Relaxed structures from a DFT study of Ta on Rh's site at the coherent twin boundary on (111) in Rh (Fm-3m)

They can include metastable forms and reference structures, such as a clean host or a free molecule. Learned potentials proposed many of the starting structures, and made any amorphous part.

A guest at one site (Rh191Ta), relaxed in r2SCAN:
192
Lattice="8.0634 -4.6554 0 0 9.3109 0 0 0 35.1183" pbc="T T T"
Rh 5.376 -3.104 2.187
Rh 1.345 -0.774 2.185
Rh 4.031 -0.774 2.185
Rh 6.717 -0.774 2.185
Rh 0.002 1.552 2.185
Rh 2.688 1.552 2.194
Rh 5.374 1.552 2.185
Rh 1.345 3.878 2.185
Rh 4.031 3.878 2.185
Rh 6.722 3.881 2.185
Rh 0 6.207 2.187
Rh 2.688 6.204 2.185
Rh 6.724 -3.875 4.385
Rh 5.37 -1.55 4.385
Rh 8.046 -1.542 4.356
Rh 1.345 0.777 4.389
Rh 4.03 0.777 4.389
Rh 6.715 0.78 4.385
Rh 2.688 3.102 4.389
Rh 5.393 3.113 4.356
Rh 1.342 5.426 4.385
Rh 4.033 5.426 4.385
Rh 2.688 7.739 4.356
Rh 0.006 7.76 4.385
Rh 6.72 -2.326 6.572
Rh 2.688 0.003 6.586
Rh 5.377 -0.001 6.574
Rh 8.062 -0.002 6.572
Rh 1.346 2.326 6.586
Rh 4.029 2.326 6.586
Rh 6.719 2.33 6.572
Rh 2.688 4.657 6.574
Rh 5.377 4.654 6.572
Rh 8.062 4.654 6.574
Rh 1.346 6.982 6.572
Rh 4.03 6.982 6.572
Rh 5.376 -3.104 8.777
Rh 8.06 -3.107 8.777
Rh 4.037 -0.777 8.777
Rh 6.721 -0.777 8.777
Rh 5.379 1.548 8.777
Ta 2.688 1.552 8.777
Rh 1.345 3.884 8.777
Rh 4.03 3.884 8.777
Rh 6.718 3.879 8.777
Rh 0 6.207 8.777
Rh 2.688 6.209 8.777
Rh 1.339 8.534 8.777
Rh 6.72 -2.326 10.983
Rh 2.688 0.003 10.968
Rh 5.377 -0.001 10.981
Rh 8.062 -0.002 10.983
Rh 1.346 2.326 10.968
Rh 4.029 2.326 10.968
Rh 6.719 2.33 10.983
Rh 2.688 4.657 10.981
Rh 5.377 4.654 10.983
Rh 8.062 4.654 10.981
Rh 1.346 6.982 10.983
Rh 4.03 6.982 10.983
Rh 6.724 -3.875 13.169
Rh 5.37 -1.55 13.169
Rh 8.046 -1.542 13.199
Rh 1.345 0.777 13.165
Rh 4.03 0.777 13.165
Rh 6.715 0.78 13.169
Rh 2.688 3.102 13.165
Rh 5.393 3.113 13.199
Rh 1.342 5.426 13.169
Rh 4.033 5.426 13.169
Rh 2.688 7.739 13.199
Rh 0.006 7.76 13.169
Rh 5.376 -3.104 15.368
Rh 1.345 -0.774 15.37
Rh 4.031 -0.774 15.37
Rh 6.717 -0.774 15.369
Rh 0.002 1.552 15.37
Rh 2.688 1.552 15.36
Rh 5.374 1.552 15.37
Rh 1.345 3.878 15.37
Rh 4.031 3.878 15.37
Rh 6.722 3.881 15.369
Rh 0 6.207 15.368
Rh 2.688 6.204 15.369
Rh 4.032 -2.328 17.564
Rh 6.719 -2.328 17.564
Rh 2.688 0.001 17.562
Rh 5.377 -0.001 17.558
Rh 1.345 2.327 17.562
Rh 4.031 2.327 17.562
Rh 6.72 2.328 17.564
Rh 0 4.656 17.564
Rh 2.688 4.658 17.558
Rh 5.376 4.656 17.564
Rh 8.062 4.654 17.558
Rh 1.344 6.983 17.564
Rh 6.72 -3.88 19.756
Rh 2.688 -1.551 19.757
Rh 5.376 -1.552 19.756
Rh 1.345 0.777 19.757
Rh 4.031 0.777 19.757
Rh 6.719 0.776 19.756
Rh 0 3.103 19.757
Rh 2.688 3.102 19.757
Rh 5.375 3.103 19.757
Rh 1.344 5.431 19.756
Rh 4.032 5.431 19.756
Rh 0 7.759 19.756
Rh 5.376 -3.104 21.952
Rh 1.344 -0.776 21.951
Rh 4.032 -0.776 21.951
Rh 6.719 -0.776 21.95
Rh 0 1.552 21.951
Rh 2.688 1.552 21.954
Rh 5.376 1.552 21.951
Rh 1.344 3.88 21.951
Rh 4.032 3.88 21.951
Rh 6.72 3.88 21.95
Rh 0 6.207 21.952
Rh 2.688 6.207 21.95
Rh 4.032 -2.328 24.138
Rh 6.72 -2.328 24.138
Rh 0 0 24.138
Rh 2.688 0 24.138
Rh 5.376 0 24.138
Rh 1.344 2.328 24.138
Rh 4.032 2.328 24.138
Rh 6.719 2.328 24.138
Rh 0 4.655 24.138
Rh 2.688 4.656 24.138
Rh 5.376 4.655 24.138
Rh 1.344 6.983 24.138
Rh 6.719 -3.879 26.336
Rh 2.688 -1.552 26.336
Rh 5.376 -1.552 26.336
Rh 1.344 0.776 26.336
Rh 4.031 0.776 26.336
Rh 6.72 0.776 26.336
Rh 0 3.104 26.336
Rh 2.688 3.103 26.336
Rh 5.376 3.104 26.336
Rh 1.344 5.432 26.336
Rh 4.032 5.432 26.336
Rh 0 7.759 26.336
Rh 4.032 -2.328 28.535
Rh 6.72 -2.328 28.535
Rh 0 0 28.535
Rh 2.688 0 28.535
Rh 5.376 0 28.535
Rh 1.344 2.328 28.535
Rh 4.032 2.328 28.535
Rh 6.719 2.328 28.535
Rh 0 4.655 28.535
Rh 2.688 4.656 28.535
Rh 5.376 4.655 28.535
Rh 1.344 6.983 28.535
Rh 5.376 -3.104 30.721
Rh 1.344 -0.776 30.722
Rh 4.032 -0.776 30.722
Rh 6.719 -0.776 30.722
Rh 0 1.552 30.722
Rh 2.688 1.552 30.719
Rh 5.376 1.552 30.722
Rh 1.344 3.88 30.722
Rh 4.032 3.88 30.722
Rh 6.72 3.88 30.722
Rh 0 6.207 30.721
Rh 2.688 6.207 30.722
Rh 6.72 -3.88 32.917
Rh 2.688 -1.551 32.916
Rh 5.376 -1.552 32.917
Rh 1.345 0.777 32.916
Rh 4.031 0.777 32.916
Rh 6.719 0.776 32.917
Rh 0 3.103 32.916
Rh 2.688 3.102 32.916
Rh 5.375 3.103 32.916
Rh 1.344 5.431 32.917
Rh 4.032 5.431 32.917
Rh 0 7.759 32.917
Rh 4.032 -2.328 35.109
Rh 6.719 -2.328 35.109
Rh 2.688 0.001 35.111
Rh 5.377 -0.001 35.114
Rh 1.345 2.327 35.111
Rh 4.031 2.327 35.111
Rh 6.72 2.328 35.109
Rh 0 4.656 35.109
Rh 2.688 4.658 35.114
Rh 5.376 4.656 35.109
Rh 8.062 4.654 35.114
Rh 1.344 6.983 35.109

A guest at one site (Rh191Ta), relaxed in r2SCAN:
192
Lattice="8.0634 -4.6554 0 0 9.3109 0 0 0 35.1183" pbc="T T T"
Rh 5.361 -3.095 2.163
Rh 1.342 -0.775 2.19
Rh 4.027 -0.772 2.19
Rh 6.718 -0.782 2.19
Rh 0 1.55 2.19
Rh 2.702 1.56 2.163
Rh 5.381 1.554 2.19
Rh 1.345 3.874 2.19
Rh 4.036 3.883 2.19
Rh 6.721 3.881 2.19
Rh 0 6.191 2.163
Rh 2.682 6.209 2.19
Rh 6.721 -3.88 4.386
Rh 2.689 -1.552 4.389
Rh 5.373 -1.552 4.387
Rh 1.342 0.775 4.386
Rh 4.033 0.779 4.387
Rh 6.721 0.773 4.387
Rh 0 3.104 4.389
Rh 2.691 3.104 4.387
Rh 5.375 3.103 4.389
Rh 1.342 5.429 4.387
Rh 4.03 5.434 4.387
Rh 0 7.761 4.386
Rh 4.032 -2.328 6.577
Rh 6.724 -2.336 6.577
Ta 0 0 6.613
Rh 2.679 0 6.577
Rh 5.376 0 6.578
Rh 1.34 2.32 6.577
Rh 4.031 2.328 6.577
Rh 6.724 2.335 6.577
Rh 0 4.656 6.577
Rh 2.688 4.655 6.578
Rh 5.385 4.656 6.577
Rh 1.339 6.991 6.577
Rh 5.374 -3.103 8.782
Rh 1.364 -0.787 8.785
Rh 4.035 -0.776 8.779
Rh 6.718 -0.773 8.779
Rh 5.374 1.549 8.779
Rh 0 1.575 8.785
Rh 2.689 1.553 8.782
Rh 1.346 3.882 8.779
Rh 4.028 3.88 8.779
Rh 6.7 3.868 8.785
Rh 0 6.206 8.782
Rh 2.689 6.204 8.779
Rh 4.029 -2.326 10.985
Rh 6.713 -2.329 10.988
Rh 0 0 10.978
Rh 2.69 0.006 10.988
Rh 5.376 0 10.985
Rh 1.35 2.326 10.988
Rh 4.035 2.329 10.985
Rh 6.724 2.323 10.988
Rh 0 4.652 10.985
Rh 2.688 4.655 10.985
Rh 5.374 4.662 10.988
Rh 1.339 6.978 10.988
Rh 6.72 -3.88 13.169
Rh 2.687 -1.551 13.171
Rh 5.374 -1.551 13.173
Rh 1.343 0.776 13.169
Rh 4.034 0.777 13.173
Rh 6.72 0.774 13.173
Rh 0 3.103 13.171
Rh 2.69 3.105 13.173
Rh 5.376 3.104 13.171
Rh 1.344 5.429 13.173
Rh 4.03 5.433 13.173
Rh 0 7.76 13.169
Rh 5.376 -3.104 15.367
Rh 1.344 -0.776 15.366
Rh 4.032 -0.776 15.366
Rh 6.72 -0.776 15.366
Rh 0 1.551 15.366
Rh 2.688 1.552 15.367
Rh 5.375 1.552 15.366
Rh 1.344 3.88 15.366
Rh 4.031 3.879 15.366
Rh 6.72 3.88 15.366
Rh 0 6.207 15.367
Rh 2.688 6.207 15.366
Rh 4.032 -2.328 17.56
Rh 6.72 -2.328 17.561
Rh 0 0 17.561
Rh 2.688 0 17.561
Rh 5.376 0 17.56
Rh 1.344 2.327 17.561
Rh 4.032 2.328 17.56
Rh 6.72 2.328 17.561
Rh 0 4.655 17.56
Rh 2.688 4.655 17.56
Rh 5.376 4.656 17.561
Rh 1.344 6.983 17.561
Rh 6.72 -3.88 19.755
Rh 2.688 -1.552 19.754
Rh 5.376 -1.552 19.754
Rh 1.344 0.776 19.755
Rh 4.032 0.776 19.754
Rh 6.719 0.776 19.754
Rh 0 3.104 19.754
Rh 2.688 3.104 19.754
Rh 5.376 3.104 19.754
Rh 1.344 5.431 19.754
Rh 4.032 5.431 19.754
Rh 0 7.759 19.755
Rh 5.376 -3.104 21.95
Rh 4.032 -0.776 21.95
Rh 6.72 -0.776 21.95
Rh 2.688 1.552 21.95
Rh 5.375 1.552 21.95
Rh 1.344 3.88 21.95
Rh 4.032 3.879 21.95
Rh 0 6.207 21.95
Rh 2.688 6.207 21.95
Rh 1.344 -0.776 21.95
Rh 0 1.552 21.95
Rh 6.72 3.88 21.95
Rh 4.032 -2.328 24.136
Rh 6.719 -2.328 24.136
Rh 0 0 24.136
Rh 2.688 0 24.136
Rh 5.376 0 24.136
Rh 1.344 2.328 24.136
Rh 4.032 2.328 24.136
Rh 6.72 2.328 24.136
Rh 0 4.655 24.136
Rh 2.688 4.655 24.136
Rh 5.376 4.655 24.136
Rh 1.344 6.983 24.136
Rh 6.72 -3.88 26.335
Rh 2.688 -1.552 26.335
Rh 5.376 -1.552 26.335
Rh 1.343 0.776 26.335
Rh 4.032 0.776 26.335
Rh 6.719 0.776 26.335
Rh 0 3.104 26.335
Rh 2.688 3.104 26.335
Rh 5.375 3.104 26.335
Rh 1.344 5.431 26.335
Rh 4.032 5.431 26.335
Rh 0 7.76 26.335
Rh 4.031 -2.327 28.535
Rh 6.719 -2.328 28.534
Rh 0 0 28.532
Rh 2.688 0 28.534
Rh 5.376 0 28.534
Rh 1.344 2.328 28.534
Rh 4.032 2.328 28.535
Rh 6.719 2.327 28.534
Rh 0 4.655 28.535
Rh 2.688 4.655 28.534
Rh 5.375 4.655 28.534
Rh 1.344 6.983 28.534
Rh 5.376 -3.104 30.72
Rh 1.343 -0.775 30.719
Rh 4.031 -0.776 30.721
Rh 6.72 -0.776 30.721
Rh 0 1.551 30.719
Rh 2.687 1.552 30.72
Rh 5.376 1.552 30.721
Rh 1.344 3.879 30.721
Rh 4.032 3.879 30.721
Rh 6.72 3.88 30.719
Rh 0 6.208 30.72
Rh 2.688 6.208 30.721
Rh 6.72 -3.88 32.916
Rh 2.689 -1.553 32.919
Rh 5.375 -1.552 32.914
Rh 1.344 0.776 32.916
Rh 4.032 0.776 32.914
Rh 6.72 0.775 32.914
Rh 0 3.105 32.919
Rh 2.688 3.104 32.914
Rh 5.374 3.103 32.919
Rh 1.344 5.431 32.914
Rh 4.031 5.432 32.914
Rh 0 7.759 32.916
Rh 4.03 -2.327 35.11
Rh 6.72 -2.328 35.107
Rh 0 0 35.115
Rh 2.687 0 35.107
Rh 5.376 0 35.111
Rh 1.343 2.327 35.107
Rh 4.033 2.328 35.11
Rh 6.72 2.328 35.107
Rh 0 4.654 35.11
Rh 2.688 4.655 35.111
Rh 5.376 4.655 35.107
Rh 1.344 6.984 35.107

A guest at one site (Rh191Ta), relaxed in r2SCAN:
192
Lattice="8.0634 -4.6554 0 0 9.3109 0 0 0 35.1183" pbc="T T T"
Rh 5.374 -3.1 2.19
Rh 1.344 -0.776 2.187
Rh 4.032 -0.776 2.191
Rh 6.716 -0.776 2.19
Rh 0 1.552 2.187
Rh 2.688 1.552 2.187
Rh 5.377 1.555 2.19
Rh 1.344 3.88 2.191
Rh 4.035 3.879 2.19
Rh 6.719 3.879 2.191
Rh 0.002 6.204 2.19
Rh 2.686 6.204 2.19
Rh 6.726 -3.879 4.39
Rh 5.375 -1.552 4.39
Rh 2.684 -1.546 4.39
Ta 1.344 0.776 4.385
Rh 4.025 0.776 4.39
Rh 6.72 0.776 4.389
Rh 0.003 3.098 4.39
Rh 2.685 3.098 4.39
Rh 5.376 3.104 4.39
Rh 1.344 5.431 4.39
Rh 4.032 5.431 4.389
Rh 0.004 7.764 4.39
Rh 4.035 -2.327 6.58
Rh 6.718 -2.327 6.578
Rh 0.004 0.002 6.582
Rh 2.684 0.002 6.582
Rh 5.377 -0.003 6.58
Rh 1.344 2.323 6.582
Rh 4.033 2.328 6.578
Rh 6.716 2.328 6.58
Rh 0.002 4.658 6.58
Rh 2.686 4.658 6.58
Rh 5.375 4.652 6.58
Rh 1.344 6.982 6.578
Rh 1.344 -0.777 8.783
Rh 4.045 -0.784 8.811
Rh 6.724 -0.776 8.781
Rh 5.373 1.548 8.781
Rh -0.001 1.552 8.783
Rh 2.688 1.552 8.783
Rh 8.062 1.556 8.781
Rh 1.344 3.895 8.811
Rh 4.027 3.879 8.781
Rh 6.706 3.872 8.811
Rh 2.69 6.211 8.781
Rh 5.378 6.204 8.781
Rh 4.034 -2.329 10.987
Rh 6.72 -2.328 10.985
Rh 0 0 10.982
Rh 2.688 0 10.982
Rh 5.378 -0.001 10.987
Rh 1.344 2.328 10.982
Rh 4.031 2.328 10.985
Rh 6.718 2.326 10.987
Rh 0 4.658 10.987
Rh 2.688 4.658 10.987
Rh 5.373 4.655 10.987
Rh 1.344 6.984 10.985
Rh 6.72 -3.879 13.172
Rh 2.687 -1.551 13.172
Rh 5.375 -1.552 13.173
Rh 1.344 0.776 13.168
Rh 4.031 0.776 13.172
Rh 6.72 0.776 13.168
Rh 0 3.103 13.172
Rh 2.688 3.103 13.172
Rh 5.376 3.104 13.173
Rh 1.344 5.431 13.173
Rh 4.032 5.431 13.168
Rh 0.001 7.759 13.172
Rh 5.376 -3.104 15.367
Rh 1.344 -0.776 15.366
Rh 4.032 -0.776 15.366
Rh 6.72 -0.776 15.367
Rh 0 1.552 15.366
Rh 2.688 1.552 15.366
Rh 5.375 1.552 15.367
Rh 1.344 3.88 15.366
Rh 4.031 3.879 15.367
Rh 6.719 3.879 15.366
Rh 0 6.208 15.367
Rh 2.688 6.208 15.367
Rh 4.032 -2.328 17.56
Rh 6.72 -2.328 17.561
Rh 0 0 17.56
Rh 2.688 0 17.56
Rh 5.376 0 17.56
Rh 1.344 2.328 17.56
Rh 4.031 2.328 17.561
Rh 6.719 2.328 17.56
Rh 0 4.656 17.56
Rh 2.688 4.656 17.56
Rh 5.375 4.655 17.56
Rh 1.344 6.984 17.561
Rh 6.72 -3.879 19.754
Rh 2.688 -1.552 19.754
Rh 5.376 -1.552 19.754
Rh 1.344 0.776 19.755
Rh 4.032 0.776 19.754
Rh 6.72 0.776 19.754
Rh 0 3.104 19.754
Rh 2.688 3.104 19.754
Rh 5.376 3.104 19.754
Rh 1.344 5.431 19.754
Rh 4.032 5.431 19.754
Rh 0 7.759 19.754
Rh 5.376 -3.104 21.949
Rh 1.344 -0.776 21.949
Rh 4.032 -0.776 21.949
Rh 6.72 -0.776 21.949
Rh 0 1.552 21.949
Rh 2.688 1.552 21.949
Rh 5.376 1.552 21.949
Rh 1.344 3.88 21.949
Rh 4.032 3.879 21.949
Rh 6.719 3.879 21.949
Rh 0 6.207 21.949
Rh 2.688 6.207 21.949
Rh 4.032 -2.328 24.135
Rh 6.719 -2.328 24.134
Rh 0 0 24.135
Rh 2.688 0 24.135
Rh 5.376 0 24.135
Rh 1.344 2.328 24.135
Rh 4.032 2.328 24.134
Rh 6.719 2.328 24.135
Rh 0 4.656 24.135
Rh 2.688 4.656 24.135
Rh 5.375 4.655 24.135
Rh 1.344 6.983 24.134
Rh 6.72 -3.879 26.333
Rh 2.688 -1.552 26.333
Rh 5.375 -1.552 26.335
Rh 1.344 0.776 26.331
Rh 4.032 0.776 26.333
Rh 6.72 0.776 26.333
Rh 0 3.103 26.333
Rh 2.688 3.103 26.333
Rh 5.376 3.104 26.335
Rh 1.344 5.431 26.335
Rh 4.032 5.431 26.333
Rh 0 7.759 26.333
Rh 4.032 -2.327 28.533
Rh 6.72 -2.328 28.532
Rh 0.001 0 28.531
Rh 2.687 0 28.531
Rh 5.375 0 28.533
Rh 1.344 2.327 28.531
Rh 4.031 2.327 28.532
Rh 6.72 2.328 28.533
Rh 0 4.655 28.533
Rh 2.688 4.655 28.533
Rh 5.376 4.655 28.533
Rh 1.344 6.984 28.532
Rh 5.375 -3.103 30.717
Rh 1.344 -0.775 30.718
Rh 4.033 -0.777 30.721
Rh 6.719 -0.776 30.717
Rh 0 1.552 30.718
Rh 2.687 1.552 30.718
Rh 5.376 1.552 30.717
Rh 1.344 3.881 30.721
Rh 4.032 3.88 30.717
Rh 6.718 3.879 30.721
Rh 0 6.207 30.717
Rh 2.688 6.207 30.717
Rh 6.72 -3.879 32.91
Rh 2.688 -1.551 32.91
Rh 5.374 -1.551 32.913
Rh 1.344 0.776 32.918
Rh 4.031 0.776 32.91
Rh 6.72 0.776 32.915
Rh 0 3.103 32.91
Rh 2.688 3.103 32.91
Rh 5.378 3.105 32.913
Rh 1.344 5.429 32.913
Rh 4.032 5.431 32.915
Rh 0 7.759 32.91
Rh 6.704 -2.319 35.084
Rh 0.001 0.001 35.11
Rh 2.687 0.001 35.11
Rh 5.371 0.004 35.112
Rh 8.062 -0.006 35.112
Rh 1.344 2.326 35.11
Rh 4.047 2.337 35.084
Rh 6.725 2.33 35.112
Rh 2.689 4.65 35.112
Rh 5.38 4.659 35.112
Rh 1.344 6.966 35.084
Rh 4.026 6.985 35.112

A guest at one site (Rh191Ta), relaxed in r2SCAN:
192
Lattice="8.0634 -4.6554 0 0 9.3109 0 0 0 35.1183" pbc="T T T"
Rh 5.376 -3.104 2.193
Rh 1.347 -0.77 2.193
Rh 4.029 -0.77 2.193
Rh 6.719 -0.776 2.194
Rh 0.007 1.552 2.193
Ta 2.688 1.552 2.19
Rh 5.369 1.552 2.193
Rh 1.348 3.874 2.193
Rh 4.028 3.874 2.193
Rh 6.72 3.88 2.194
Rh 0 6.207 2.193
Rh 2.688 6.207 2.194
Rh 5.379 -1.551 4.393
Rh 8.063 -1.551 4.391
Rh 1.344 0.776 4.394
Rh 4.032 0.776 4.394
Rh 6.721 0.773 4.393
Rh 2.688 3.104 4.394
Rh 5.377 3.104 4.391
Rh 8.061 3.104 4.393
Rh 1.346 5.434 4.393
Rh 4.03 5.434 4.393
Rh 6.718 5.429 4.393
Rh 2.688 7.758 4.391
Rh 4.033 -2.322 6.58
Rh 6.724 -2.332 6.58
Rh 2.688 0.002 6.583
Rh 5.391 -0.009 6.608
Rh 1.346 2.327 6.583
Rh 4.03 2.327 6.583
Rh 6.715 2.324 6.58
Rh 8.048 4.647 6.608
Rh 0.006 4.654 6.58
Rh 2.688 4.673 6.608
Rh 5.37 4.654 6.58
Rh 1.343 6.989 6.58
Rh 5.376 -3.104 8.782
Rh 1.344 -0.776 8.787
Rh 4.032 -0.776 8.787
Rh 6.718 -0.775 8.785
Rh 0 1.552 8.787
Rh 2.688 1.552 8.78
Rh 5.376 1.552 8.787
Rh 1.343 3.88 8.787
Rh 4.032 3.88 8.787
Rh 6.721 3.88 8.785
Rh 0 6.207 8.782
Rh 2.688 6.206 8.785
Rh 6.72 -2.326 10.983
Rh 0 0 10.986
Rh 2.688 0.001 10.983
Rh 5.376 0 10.986
Rh 8.062 -0.001 10.983
Rh 1.344 2.327 10.983
Rh 4.031 2.327 10.983
Rh 6.72 2.329 10.983
Rh 2.688 4.655 10.986
Rh 5.377 4.655 10.983
Rh 1.345 6.983 10.983
Rh 4.031 6.983 10.983
Rh 6.719 -3.88 13.17
Rh 2.688 -1.552 13.169
Rh 5.376 -1.552 13.17
Rh 1.344 0.776 13.17
Rh 4.032 0.776 13.17
Rh 6.72 0.776 13.17
Rh 0 3.104 13.169
Rh 2.688 3.104 13.17
Rh 5.376 3.104 13.169
Rh 1.344 5.432 13.17
Rh 4.032 5.432 13.17
Rh 0 7.759 13.17
Rh 5.376 -3.104 15.365
Rh 1.344 -0.776 15.365
Rh 4.032 -0.776 15.365
Rh 6.72 -0.776 15.365
Rh 0 1.552 15.365
Rh 2.688 1.552 15.364
Rh 5.376 1.552 15.365
Rh 1.344 3.879 15.365
Rh 4.032 3.879 15.365
Rh 6.72 3.88 15.365
Rh 0 6.207 15.365
Rh 2.688 6.207 15.365
Rh 4.031 -2.328 17.559
Rh 6.72 -2.328 17.559
Rh 0 0 17.559
Rh 2.688 0 17.558
Rh 5.376 0 17.559
Rh 1.344 2.328 17.558
Rh 4.032 2.328 17.558
Rh 6.719 2.328 17.559
Rh 0 4.655 17.559
Rh 2.688 4.656 17.559
Rh 5.376 4.655 17.559
Rh 1.344 6.983 17.559
Rh 6.72 -3.88 19.753
Rh 2.688 -1.552 19.753
Rh 5.376 -1.552 19.753
Rh 1.344 0.776 19.752
Rh 4.032 0.776 19.752
Rh 6.719 0.776 19.753
Rh 0 3.104 19.753
Rh 2.688 3.104 19.752
Rh 5.376 3.104 19.753
Rh 1.344 5.431 19.753
Rh 4.032 5.431 19.753
Rh 0 7.759 19.753
Rh 5.376 -3.104 21.948
Rh 1.344 -0.776 21.948
Rh 4.032 -0.776 21.948
Rh 6.719 -0.776 21.948
Rh 0 1.552 21.948
Rh 2.688 1.552 21.947
Rh 5.376 1.552 21.948
Rh 1.344 3.879 21.948
Rh 4.032 3.879 21.948
Rh 6.72 3.88 21.948
Rh 0 6.207 21.948
Rh 2.688 6.207 21.948
Rh 4.032 -2.328 24.134
Rh 6.72 -2.328 24.134
Rh 0 0 24.134
Rh 2.688 0 24.132
Rh 5.376 0 24.134
Rh 1.344 2.328 24.132
Rh 4.032 2.328 24.132
Rh 6.719 2.328 24.134
Rh 0 4.655 24.134
Rh 2.688 4.656 24.134
Rh 5.376 4.655 24.134
Rh 1.344 6.983 24.134
Rh 6.72 -3.879 26.333
Rh 2.688 -1.551 26.332
Rh 5.375 -1.552 26.333
Rh 1.345 0.777 26.331
Rh 4.031 0.777 26.331
Rh 6.719 0.776 26.333
Rh 0.001 3.103 26.332
Rh 2.688 3.102 26.331
Rh 5.375 3.103 26.332
Rh 1.344 5.431 26.333
Rh 4.032 5.431 26.333
Rh 0 7.759 26.333
Rh 4.032 -2.328 28.529
Rh 6.719 -2.327 28.529
Rh 2.688 0.001 28.531
Rh 5.378 -0.001 28.534
Rh 1.344 2.327 28.531
Rh 4.031 2.327 28.531
Rh 6.72 2.328 28.529
Rh 0 4.656 28.529
Rh 2.688 4.658 28.534
Rh 5.376 4.656 28.529
Rh 8.062 4.654 28.534
Rh 1.344 6.983 28.529
Rh 5.376 -3.104 30.718
Rh 1.344 -0.776 30.714
Rh 4.031 -0.776 30.714
Rh 6.718 -0.775 30.717
Rh 0 1.552 30.714
Rh 2.688 1.552 30.722
Rh 5.375 1.552 30.714
Rh 1.344 3.879 30.714
Rh 4.032 3.879 30.714
Rh 6.721 3.88 30.717
Rh 0 6.207 30.718
Rh 2.688 6.205 30.717
Rh 6.724 -3.875 32.917
Rh 5.37 -1.55 32.917
Rh 8.048 -1.543 32.889
Rh 1.345 0.777 32.915
Rh 4.03 0.777 32.915
Rh 6.715 0.78 32.917
Rh 2.688 3.102 32.915
Rh 5.391 3.112 32.889
Rh 1.343 5.425 32.917
Rh 4.033 5.425 32.917
Rh 2.688 7.742 32.889
Rh 0.006 7.761 32.917
Rh 6.718 -2.325 35.113
Rh -0.001 0 35.114
Rh 2.688 0 35.111
Rh 5.376 0 35.114
Rh 8.06 0 35.113
Rh 1.344 2.328 35.111
Rh 4.032 2.328 35.111
Rh 6.721 2.331 35.113
Rh 2.688 4.656 35.114
Rh 5.379 4.655 35.113
Rh 1.346 6.98 35.113
Rh 4.03 6.98 35.113
